Relaxed surfaces of ZnNi2Si3 (R3m)

Miller indices refer to the conventional cell with roughly a = 3.9 Å, c = 18.9 Å. A slab's termination, or an adsorbate's site, needn't be the most stable one. Unless it was free, the lattice is the bulk crystal's, which may come from another functional.

A (0001) slab (4 Ni, 6 Si and 2 Zn atoms), relaxed in r2SCAN with the first 6 atoms held:
12
Lattice="3.8001 0 0 -1.9 3.291 0 0 0 25.2114" pbc="T T F"
Si 1.9 1.097 10.21
Ni 0 2.194 10.909
Zn 0 0 11.863
Si 0 2.194 13.349
Ni 0 0 14.264
Si 1.9 1.097 14.995
Si 0 0 7.221
Ni 1.9 1.097 7.88
Si 0 2.194 8.639
Si 0 0 16.655
Ni 1.9 1.097 17.199
Zn 0 2.194 18.068

A (01-12) slab (10 Ni, 15 Si and 5 Zn atoms), relaxed in r2SCAN with the first 10 atoms held:
30
Lattice="3.8001 0 0 0 6.7264 0 0 0 27.9741" pbc="T T F"
Si 1.9 5.67 11.638
Si 0 2.346 11.651
Si 0 0.143 13.212
Zn 1.9 3.55 13.227
Ni 0 2.291 13.953
Ni 1.9 5.82 14.011
Si 0 4.597 14.749
Si 1.9 1.272 14.762
Zn 0 2.477 16.338
Si 1.9 5.796 16.323
Si 0 2.321 7.125
Zn 1.9 5.752 7.086
Ni 0 4.51 7.735
Ni 1.9 1.281 7.907
Si 0 0.088 8.489
Si 1.9 3.481 8.478
Zn 0 4.626 10.113
Si 1.9 1.183 10.166
Ni 1.9 3.362 10.827
Ni 0 0.151 10.925
Ni 1.9 1.201 17.06
Ni 0 4.76 17.12
Si 1.9 3.519 17.874
Si 0 0.207 17.965
Zn 1.9 1.348 19.461
Si 0 4.721 19.452
Ni 1.9 3.646 20.2
Ni 0 0.145 20.312
Si 0 2.481 20.817
Si 1.9 5.789 20.938

A (01-15) slab (10 Ni, 15 Si and 5 Zn atoms), relaxed in r2SCAN with the first 12 atoms held:
30
Lattice="3.8001 0 0 1.9 8.3974 0 0 0 25.8062" pbc="T T F"
Zn 3.8 8.232 10.759
Ni 1.9 6.793 10.966
Si 3.8 5.547 11.34
Si 3.8 2.923 11.974
Ni 1.9 1.653 12.327
Si 3.8 0.243 12.56
Zn 1.9 6.082 13.251
Ni 3.8 4.644 13.458
Si 1.9 3.398 13.832
Si 1.9 0.773 14.466
Ni 1.9 7.901 14.819
Si 3.8 6.491 15.052
Si 3.797 7.232 7.179
Ni 1.898 5.953 7.459
Si 3.798 4.681 7.694
Zn 3.798 2.105 8.046
Ni 1.897 0.67 8.521
Si 1.897 7.823 8.801
Si 1.9 5.036 9.508
Ni 3.799 3.782 9.87
Si 1.899 2.426 10.069
Zn 3.801 3.904 15.73
Ni 1.901 2.48 15.945
Si 3.8 1.247 16.361
Si 1.901 6.986 16.959
Ni 3.801 5.729 17.276
Si 1.901 4.376 17.441
Zn 1.901 1.841 18.264
Ni 3.802 0.29 18.443
Si 3.802 7.505 18.68

A (11-23) slab (12 Ni, 18 Si and 6 Zn atoms), relaxed in r2SCAN with the first 14 atoms held:
36
Lattice="6.5819 0 0 -1.097 6.6364 0 0 0 24.6299" pbc="T T F"
Ni 1.097 4.679 10.358
Zn 5.485 5.593 10.631
Si 2.194 0.38 11.056
Ni 0 1.257 11.318
Si 4.388 1.958 11.528
Si 0 3.465 11.978
Ni 4.388 4.135 12.178
Zn 2.194 5.049 12.451
Si 4.388 6.473 12.877
Ni 3.291 0.713 13.139
Si 1.097 1.414 13.348
Si 3.291 2.922 13.799
Ni 1.097 3.591 13.999
Zn 5.485 4.505 14.272
Zn 0.68 0.035 7.39
Si 2.229 1.917 7.482
Ni 0.028 2.36 7.791
Si 4.376 3.023 7.939
Si 0.031 4.518 8.327
Ni 4.426 5.271 8.503
Zn 2.078 6.146 8.607
Si 5.425 0.92 9.128
Ni 3.285 1.776 9.582
Si 1.124 2.499 9.764
Si 3.318 4.056 10.093
Si 1.089 5.9 14.657
Ni 0.003 0.22 14.901
Si 4.403 0.898 15.154
Si -0.196 2.462 15.611
Ni 1.885 1.643 15.906
Ni 4.253 3.124 15.935
Zn 1.941 3.977 16.432
Si 4.287 5.429 16.45
Ni 2.175 6.314 16.692
Si -0.057 6.302 16.934
Si 3.643 1.697 17.518

A (11-20) slab (12 Ni, 18 Si and 6 Zn atoms), relaxed in r2SCAN:
36
Lattice="6.5819 0 0 2.194 6.3586 0 0 0 23.4802" pbc="T T F"
Zn 6.568 0.045 6.935
Si 2.206 1.582 7.027
Si 4.319 3.112 7.019
Ni 4.422 5.469 6.951
Ni 6.589 2.457 7.067
Si 6.537 4.709 7.073
Si 3.335 4.74 8.833
Ni 7.715 5.466 8.839
Zn 3.29 0.048 8.876
Si 5.45 1.563 8.857
Si 1.124 3.172 8.889
Ni 3.282 2.444 9.008
Zn 6.596 0.049 10.765
Si 2.177 1.528 10.834
Ni 6.575 2.453 10.758
Si 4.403 3.182 10.838
Si 6.584 4.763 10.758
Ni 4.392 5.449 10.81
Si 5.468 1.528 12.646
Si 1.112 3.182 12.642
Zn 3.305 0.049 12.715
Ni 3.284 2.453 12.722
Si 3.293 4.763 12.722
Ni 7.683 5.449 12.67
Ni 6.573 2.444 14.472
Zn 6.581 0.048 14.604
Si 2.159 1.563 14.624
Si 4.415 3.172 14.591
Si 6.626 4.74 14.647
Ni 4.424 5.466 14.641
Ni 3.298 2.457 16.413
Si 3.246 4.709 16.407
Zn 3.278 0.045 16.545
Si 5.497 1.582 16.453
Si 7.61 3.112 16.461
Ni 7.713 5.469 16.53
